Ni3PdPt4Bi8 (P-3m1)

This crystal was modelled from NiPtBi2 (P-3m1; itself a constructed crystal) by replacing 25% of the Ni by Pd in an ordered pattern.

How was it computed?
r2SCAN: meta-GGA DFT (VASP), gave the structure
PBEsol: plane-wave DFT (VASP), relaxed for itself
PET-OMat-S: machine-learned potential, relaxed for itself

Computing times, on virtual CPUs of a shared Intel Xeon server
Method | k-points | One run
r2SCAN (VASP) | 6×4×4 | 3.5 min on 16 CPUs
PBEsol (VASP) | 6×4×4 | 2.9 min on 6 CPUs
PET-OMat-S | n/a | under 1 s on 1 CPU
One run is the wall time to compute the 16-atom cell from scratch, at fixed geometry with those k-points, plus any analysis of its bands, orbitals and charges, which differs between methods.

The properties listed below are for a state with no moment on Ni. The density of states is a broadened average over interpolated bands, and can be 20% or more from the value at the Fermi level itself.

Where are the atoms?
data_Ni3PdPt4Bi8
_symmetry_space_group_name_H-M 'P-3m1'
_symmetry_Int_Tables_number 164
_cell_length_a 8.588
_cell_length_b 8.588
_cell_length_c 5.419
_cell_angle_alpha 90
_cell_angle_beta 90
_cell_angle_gamma 120
loop_
_atom_site_label
_atom_site_fract_x
_atom_site_fract_y
_atom_site_fract_z
Pd1 0 0 0
Ni1 0 0.5 0
Pt1 0 0 0.5
Pt2 0 0.5 0.5
Bi1 0.1699 0.3398 0.2432
Bi2 0.6667 0.3333 0.2339

What does the calculation predict?
Property | r2SCAN | PBEsol | PET-OMat-S
Formation energy (eV/atom) | −0.170 | −0.193 | −0.170
Volume per atom (Å³) | 21.63 | 21.19 | 22.15
Bulk modulus (GPa) | n/a | n/a | 93
Density of states within 0.4 eV of E_F (states/eV per atom) | 0.53 | 0.54 | n/a

It has no band gap in r2SCAN, and the states at the Fermi level are mainly Ni d, Bi p and Pt d.

What is known of its stability?
At 0 K, PET-OMat-S finds no imaginary vibration in a supercell of 32 atoms. Its r2SCAN energy of mixing from NiPtBi2 and PdPtBi2 in the P-3m1 structure is +8 meV/atom.